Relaxed structures from a DFT study of these cases:
- aniline adsorbed on Cu2O(100) with 5.6 bridging OH per nm² (a model of copper's native oxide)
- the reaction OH* + aniline → NHPh* + H2O on Cu2O(100) with 5.6 bridging OH per nm² (a model of copper's native oxide)
- the reaction aniline → NHPh* + H* (by N-H scission) on Cu2O(100) with 5.6 bridging OH per nm² (a model of copper's native oxide)

They can include metastable forms and reference structures, such as a clean host or a free molecule. Learned potentials proposed many of the starting structures, and made any amorphous part.

A slab (C6Cu64H21NO39), relaxed in r2SCAN+rVV10 with the first 56 atoms held:
131
Lattice="11.9648 0 0 0 11.9648 0 0 0 30" pbc="T T F"
H 2.984 0.804 6.008
H 8.967 0.816 6.012
H 5.975 3.802 6.002
H 11.955 3.81 6.005
H 2.991 6.791 6.003
H 8.97 6.787 6
H -0.001 9.783 6.015
H 5.982 9.79 6.003
O 5.976 2.989 6.521
O 11.957 2.994 6.521
O 2.989 5.976 6.522
O 8.971 5.975 6.521
O 5.98 8.975 6.521
O 11.962 8.967 6.53
O 2.984 11.954 6.526
O 8.966 11.963 6.525
Cu 1.565 0.014 7.71
Cu 4.402 0.014 7.711
Cu 7.549 0.019 7.712
Cu 10.384 0.017 7.71
Cu 1.411 3.013 7.706
Cu 4.558 3.011 7.706
Cu 7.394 3.013 7.707
Cu 10.54 3.014 7.707
Cu 1.57 6.001 7.706
Cu 4.406 5.999 7.708
Cu 7.552 5.999 7.706
Cu 10.388 6.001 7.708
Cu 1.416 8.988 7.714
Cu 4.563 8.997 7.706
Cu 7.397 8.995 7.708
Cu 10.542 8.988 7.713
O 5.975 0.001 8.656
O 2.984 2.988 8.651
O 8.967 2.99 8.653
O 5.98 5.982 8.652
O 11.962 5.983 8.652
O 2.992 8.972 8.655
O 8.968 8.971 8.656
O 11.957 11.963 8.655
Cu 2.983 1.487 9.714
Cu 5.978 1.505 9.71
Cu 8.969 1.488 9.714
Cu 11.958 1.503 9.708
Cu 2.985 4.491 9.708
Cu 5.98 4.481 9.716
Cu 8.97 4.493 9.71
Cu 11.96 4.482 9.714
Cu 2.989 7.469 9.715
Cu 5.978 7.486 9.708
Cu 8.969 7.469 9.718
Cu 11.961 7.485 9.71
Cu 2.986 10.476 9.71
Cu 5.977 10.464 9.717
Cu 8.969 10.476 9.71
Cu 11.958 10.46 9.715
O 0.012 2.993 10.785
O 5.964 2.991 10.791
O 2.947 5.976 10.794
O 8.998 5.976 10.794
O 0.01 8.97 10.794
O 6.004 8.971 10.79
O 2.999 11.962 10.79
O 8.935 11.961 10.787
Cu 4.458 5.976 11.845
Cu 10.436 11.957 11.845
Cu 1.5 0.004 11.851
Cu 1.496 2.989 11.869
Cu 4.48 2.982 11.876
Cu 7.465 2.962 11.851
Cu 10.483 2.971 11.851
Cu 1.476 6.015 11.907
Cu 7.492 5.967 11.85
Cu 10.476 6.008 11.894
Cu 1.512 8.972 11.858
Cu 4.517 8.963 11.868
Cu 7.5 8.96 11.862
Cu 10.497 8.971 11.891
Cu 4.481 11.953 11.877
Cu 7.456 11.951 11.878
O 11.946 0.006 12.882
O 8.978 2.929 12.896
O 2.984 2.974 12.945
O 5.974 5.971 12.889
O 8.991 8.935 12.942
O 3.014 8.965 12.924
O 11.953 6.062 12.995
O 5.968 11.95 12.958
Cu 0.001 1.571 13.843
Cu 8.951 4.496 13.842
Cu 8.949 7.314 13.823
Cu 0.114 10.347 13.763
Cu 2.999 1.398 13.889
Cu 8.975 1.384 13.887
Cu 5.985 1.57 13.885
Cu 5.993 4.405 13.851
Cu 0.015 4.45 13.877
Cu 3.024 4.554 13.879
Cu 3.055 7.39 13.867
Cu 6.036 7.531 13.86
Cu 6.022 10.365 13.886
Cu 8.956 10.512 13.887
Cu 3.035 10.553 13.856
Cu 0.064 7.601 14.013
O 11.951 2.997 15.021
O 8.918 5.903 15.038
O 5.962 3.001 15.055
O 3.036 5.976 15.057
O 6.051 8.937 15.063
O 2.988 11.945 15.08
O 8.858 11.937 15.058
N 0.289 9.058 15.155
H 1.262 9.154 15.446
H 9.742 5.867 15.541
H 6.891 8.954 15.54
H 0.793 2.989 15.551
H 6.774 3.003 15.577
H 3.852 5.967 15.572
H 3.81 11.953 15.587
H 9.58 11.902 15.701
H 9.908 8.041 15.935
C 11.406 9.551 16.184
C 10.184 8.94 16.476
H 0.746 11.189 16.675
C 11.769 10.698 16.906
C 9.339 9.466 17.446
H 8.4 8.967 17.662
C 10.923 11.215 17.878
C 9.697 10.609 18.15
H 11.219 0.14 18.42
H 9.038 11.02 18.904

A slab (Cu64H16O40), relaxed in r2SCAN+rVV10 with the first 56 atoms held:
120
Lattice="11.9648 0 0 0 11.9648 0 0 0 30" pbc="T T F"
H 2.984 0.804 6.008
H 8.967 0.816 6.012
H 5.975 3.802 6.002
H 11.955 3.81 6.005
H 2.991 6.791 6.003
H 8.97 6.787 6
H 5.982 9.79 6.003
H 11.963 9.783 6.015
O 5.976 2.989 6.521
O 11.957 2.994 6.521
O 2.989 5.976 6.522
O 8.971 5.975 6.521
O 5.98 8.975 6.521
O 11.962 8.967 6.53
O 2.984 11.954 6.526
O 8.966 11.963 6.525
Cu 1.565 0.014 7.71
Cu 4.402 0.014 7.711
Cu 7.549 0.019 7.712
Cu 10.384 0.017 7.71
Cu 1.411 3.013 7.706
Cu 4.558 3.011 7.706
Cu 7.394 3.013 7.707
Cu 10.54 3.014 7.707
Cu 1.57 6.001 7.707
Cu 4.406 5.999 7.709
Cu 7.552 5.999 7.706
Cu 10.388 6.001 7.708
Cu 1.416 8.988 7.714
Cu 4.563 8.997 7.707
Cu 7.397 8.995 7.708
Cu 10.542 8.988 7.713
O 5.975 0.001 8.656
O 2.984 2.989 8.651
O 8.967 2.991 8.653
O 5.98 5.982 8.652
O 11.962 5.983 8.652
O 2.992 8.972 8.655
O 8.968 8.971 8.656
O 11.957 11.963 8.655
Cu 2.983 1.487 9.713
Cu 5.978 1.505 9.71
Cu 8.969 1.488 9.714
Cu 11.959 1.503 9.708
Cu 2.985 4.491 9.708
Cu 5.98 4.481 9.716
Cu 8.97 4.493 9.71
Cu 11.96 4.482 9.714
Cu 2.989 7.469 9.715
Cu 5.978 7.486 9.708
Cu 8.969 7.469 9.718
Cu 11.961 7.485 9.71
Cu 2.986 10.476 9.71
Cu 5.977 10.463 9.717
Cu 8.969 10.476 9.71
Cu 11.958 10.46 9.715
O 0 2.989 10.788
O 5.985 2.991 10.792
O 2.985 5.977 10.789
O 8.968 5.978 10.792
O 0.002 8.97 10.792
O 5.984 8.97 10.79
O 2.981 11.962 10.791
O 8.969 11.962 10.79
Cu 1.492 2.985 11.862
Cu 4.495 2.985 11.867
Cu 7.478 2.986 11.865
Cu 10.478 2.985 11.868
Cu 1.498 5.976 11.869
Cu 4.478 5.975 11.862
Cu 7.48 5.975 11.87
Cu 10.462 5.976 11.865
Cu 1.495 8.966 11.865
Cu 4.496 8.967 11.868
Cu 7.477 8.965 11.864
Cu 10.478 8.967 11.87
Cu 1.494 11.957 11.871
Cu 4.476 11.959 11.862
Cu 7.479 11.958 11.867
Cu 10.461 11.958 11.865
O 2.993 2.983 12.926
O 8.979 2.983 12.929
O 5.977 5.974 12.928
O 11.961 5.976 12.929
O 2.996 8.966 12.928
O 8.978 8.965 12.928
O 5.977 11.957 12.924
O 11.958 11.956 12.932
Cu 3.006 1.41 13.872
Cu 8.978 1.408 13.874
Cu 0.026 1.565 13.875
Cu 5.999 1.565 13.871
Cu 0.022 4.403 13.874
Cu 5.997 4.401 13.874
Cu 3.006 4.556 13.872
Cu 8.984 4.556 13.874
Cu 3.007 7.392 13.873
Cu 8.983 7.392 13.874
Cu 0.027 7.548 13.876
Cu 5.997 7.548 13.873
Cu 0.03 10.383 13.877
Cu 6.001 10.384 13.872
Cu 3.008 10.54 13.873
Cu 8.977 10.539 13.874
O 0 2.984 15.058
O 5.97 2.982 15.058
O 2.979 5.973 15.058
O 8.948 5.974 15.06
O 0.008 8.965 15.062
O 5.972 8.967 15.058
O 2.982 11.958 15.059
O 8.946 11.956 15.06
H 0.811 2.986 15.582
H 6.78 2.982 15.584
H 3.789 5.973 15.584
H 9.753 5.974 15.592
H 0.818 8.965 15.586
H 6.781 8.966 15.584
H 3.794 11.96 15.581
H 9.757 11.956 15.585

A slab (C6Cu64H23NO40), relaxed in r2SCAN+rVV10 with the first 56 atoms held:
134
Lattice="11.9648 0 0 0 11.9648 0 0 0 30" pbc="T T F"
H 2.984 0.804 6.008
H 8.967 0.816 6.012
H 5.975 3.802 6.002
H 11.955 3.81 6.005
H 2.991 6.791 6.003
H 8.97 6.787 6
H -0.001 9.783 6.015
H 5.982 9.79 6.003
O 5.976 2.989 6.521
O 11.957 2.994 6.521
O 2.989 5.976 6.522
O 8.971 5.975 6.521
O 5.98 8.975 6.521
O 11.962 8.967 6.53
O 2.984 11.954 6.526
O 8.966 11.963 6.525
Cu 1.565 0.014 7.71
Cu 4.402 0.014 7.711
Cu 7.549 0.019 7.712
Cu 10.384 0.017 7.71
Cu 1.411 3.013 7.706
Cu 4.558 3.011 7.706
Cu 7.394 3.013 7.707
Cu 10.54 3.014 7.707
Cu 1.57 6.001 7.706
Cu 4.406 5.999 7.708
Cu 7.552 5.999 7.706
Cu 10.388 6.001 7.708
Cu 1.416 8.988 7.714
Cu 4.563 8.997 7.706
Cu 7.397 8.995 7.708
Cu 10.542 8.988 7.713
O 5.975 0.001 8.656
O 2.984 2.988 8.651
O 8.967 2.99 8.653
O 5.98 5.982 8.652
O 11.962 5.983 8.652
O 2.992 8.972 8.655
O 8.968 8.971 8.656
O 11.957 11.963 8.655
Cu 2.983 1.487 9.714
Cu 5.978 1.505 9.71
Cu 8.969 1.488 9.714
Cu 11.958 1.503 9.708
Cu 2.985 4.491 9.708
Cu 5.98 4.481 9.716
Cu 8.97 4.493 9.71
Cu 11.96 4.482 9.714
Cu 2.989 7.469 9.715
Cu 5.978 7.486 9.708
Cu 8.969 7.469 9.718
Cu 11.961 7.485 9.71
Cu 2.986 10.476 9.71
Cu 5.977 10.464 9.717
Cu 8.969 10.476 9.71
Cu 11.958 10.46 9.715
O 0.023 2.992 10.784
O 5.977 2.99 10.79
O 2.946 5.976 10.79
O 8.972 5.975 10.792
O 0.008 8.971 10.793
O 6.017 8.971 10.79
O 2.977 11.962 10.793
O 8.951 11.961 10.788
Cu 7.481 2.957 11.848
Cu 4.447 5.977 11.849
Cu 7.46 5.965 11.844
Cu 1.482 0.017 11.866
Cu 10.442 0 11.859
Cu 1.508 2.99 11.866
Cu 4.491 2.984 11.871
Cu 10.506 2.982 11.866
Cu 1.464 6.024 11.883
Cu 10.45 6.008 11.89
Cu 1.513 8.975 11.855
Cu 4.525 8.961 11.862
Cu 7.511 8.95 11.87
Cu 10.502 8.962 11.898
Cu 7.462 11.947 11.866
Cu 4.472 11.951 11.864
O 11.938 0.042 12.918
O 8.994 2.923 12.896
O 2.999 2.975 12.943
O 5.952 5.972 12.901
O 3.02 8.959 12.915
O 5.967 11.95 12.934
O 11.939 6.065 12.966
O 9.002 8.91 12.954
Cu 0.136 4.428 13.797
Cu 8.819 4.487 13.833
Cu 8.851 7.3 13.846
Cu 0.138 10.36 13.756
Cu 3.04 10.548 13.844
Cu 3.022 1.397 13.882
Cu 8.957 1.381 13.887
Cu 0.034 1.62 13.864
Cu 5.973 1.561 13.877
Cu 5.967 4.398 13.852
Cu 3.006 4.56 13.875
Cu 3.029 7.386 13.866
Cu 6.015 7.538 13.865
Cu 6.018 10.372 13.876
Cu 8.929 10.493 13.885
Cu 0.114 7.603 13.982
O 8.7 5.881 15.021
O 8.811 11.926 15.044
O 0.154 3.045 15.066
O 5.918 2.987 15.051
O 2.978 5.976 15.067
O 6.021 8.952 15.061
N 0.321 9.053 15.137
O 2.998 11.941 15.069
H 1.285 9.175 15.447
H 1.036 2.993 15.459
H 6.72 3.001 15.588
H 9.476 5.776 15.612
H 3.785 5.969 15.596
H 6.853 8.96 15.551
H 3.817 11.944 15.58
H 9.512 11.881 15.709
H 10.011 7.893 15.907
H 11.264 4.449 16.186
C 11.397 9.507 16.151
H 11.687 5.9 16.433
C 10.214 8.821 16.432
O 10.949 5.291 16.56
H 0.626 11.228 16.644
C 11.675 10.685 16.861
C 9.316 9.308 17.374
H 8.41 8.748 17.583
C 10.776 11.163 17.805
C 9.585 10.485 18.061
H 11.005 0.112 18.341
H 8.884 10.867 18.792

A slab (C6Cu64H23NO40), relaxed in r2SCAN+rVV10 with the first 56 atoms held:
134
Lattice="11.9648 0 0 0 11.9648 0 0 0 30" pbc="T T F"
H 2.984 0.804 6.008
H 8.967 0.816 6.012
H 5.975 3.802 6.002
H 11.955 3.81 6.005
H 2.991 6.791 6.003
H 8.97 6.787 6
H 5.982 9.79 6.003
H 11.963 9.783 6.015
O 5.976 2.989 6.521
O 11.957 2.994 6.521
O 2.989 5.976 6.522
O 8.971 5.975 6.521
O 5.98 8.975 6.521
O 11.962 8.967 6.53
O 2.984 11.954 6.526
O 8.966 11.963 6.525
Cu 1.565 0.014 7.71
Cu 4.402 0.014 7.711
Cu 7.549 0.019 7.712
Cu 10.384 0.017 7.71
Cu 1.411 3.013 7.706
Cu 4.558 3.011 7.706
Cu 7.394 3.013 7.707
Cu 10.54 3.014 7.707
Cu 1.57 6.001 7.707
Cu 4.406 5.999 7.709
Cu 7.552 5.999 7.706
Cu 10.388 6.001 7.708
Cu 1.416 8.988 7.714
Cu 4.563 8.997 7.707
Cu 7.397 8.995 7.708
Cu 10.542 8.988 7.713
O 5.975 0.001 8.656
O 2.984 2.989 8.651
O 8.967 2.991 8.653
O 5.98 5.982 8.652
O 11.962 5.983 8.652
O 2.992 8.972 8.655
O 8.968 8.971 8.656
O 11.957 11.963 8.655
Cu 2.983 1.487 9.713
Cu 5.978 1.505 9.71
Cu 8.969 1.488 9.714
Cu 11.959 1.503 9.708
Cu 2.985 4.491 9.708
Cu 5.98 4.481 9.716
Cu 8.97 4.493 9.71
Cu 11.96 4.482 9.714
Cu 2.989 7.469 9.715
Cu 5.978 7.486 9.708
Cu 8.969 7.469 9.718
Cu 11.961 7.485 9.71
Cu 2.986 10.476 9.71
Cu 5.977 10.463 9.717
Cu 8.969 10.476 9.71
Cu 11.958 10.46 9.715
O 5.983 2.991 10.791
O 11.951 2.989 10.79
O 2.999 5.977 10.793
O 8.985 5.979 10.792
O 0.023 8.97 10.789
O 5.965 8.969 10.789
O 2.967 11.962 10.792
O 8.963 11.963 10.786
Cu 7.468 8.958 11.845
Cu 7.46 11.957 11.844
Cu 10.448 0.005 11.869
Cu 1.486 2.98 11.852
Cu 4.485 2.979 11.852
Cu 7.471 3.01 11.87
Cu 10.473 2.99 11.885
Cu 1.512 5.959 11.875
Cu 4.497 5.973 11.866
Cu 7.502 5.969 11.877
Cu 10.484 5.964 11.861
Cu 1.508 8.966 11.872
Cu 4.487 8.964 11.88
Cu 10.494 8.963 11.853
Cu 1.479 11.956 11.873
Cu 4.463 11.951 11.859
O 11.942 0.003 12.936
O 2.987 2.976 12.915
O 8.967 3.031 12.937
O 0.011 5.937 12.939
O 6 5.964 12.934
O 8.981 8.95 12.889
O 5.968 11.939 12.915
O 2.995 8.963 12.953
Cu 8.837 1.432 13.831
Cu 8.935 10.513 13.843
Cu 3.014 1.4 13.865
Cu 5.932 1.544 13.871
Cu 0.129 1.578 13.867
Cu 0.081 4.361 13.89
Cu 5.919 4.397 13.887
Cu 3.026 4.551 13.861
Cu 9.066 4.606 13.874
Cu 3.017 7.382 13.884
Cu 9.06 7.406 13.867
Cu 0.045 7.527 13.861
Cu 6.012 7.535 13.881
Cu 0.022 10.388 13.872
Cu 5.994 10.368 13.866
Cu 3.017 10.542 13.892
O 5.761 2.965 15.033
O 0.041 8.954 15.04
O 8.76 11.947 14.96
O 0.216 2.96 15.116
O 3.004 5.958 15.065
O 9.129 6.016 15.08
O 5.99 8.955 15.063
O 3.001 11.962 15.078
H 1.117 2.999 15.466
H 9.992 6.043 15.514
H 0.872 8.957 15.532
H 3.829 0.006 15.576
H 9.49 0.107 15.603
H 3.826 5.955 15.571
H 6.815 8.972 15.565
H 6.451 2.963 15.714
H 9.919 3.551 16.261
H 11.207 1.631 16.522
N 10.479 1.065 16.948
C 9.164 3.1 16.898
H 7.881 4.806 16.857
C 8.014 3.8 17.241
C 9.371 1.805 17.377
H 10.845 0.413 17.626
C 7.052 3.217 18.062
C 8.406 1.223 18.204
H 6.154 3.762 18.326
C 7.26 1.926 18.541
H 8.551 0.208 18.562
H 6.519 1.46 19.179
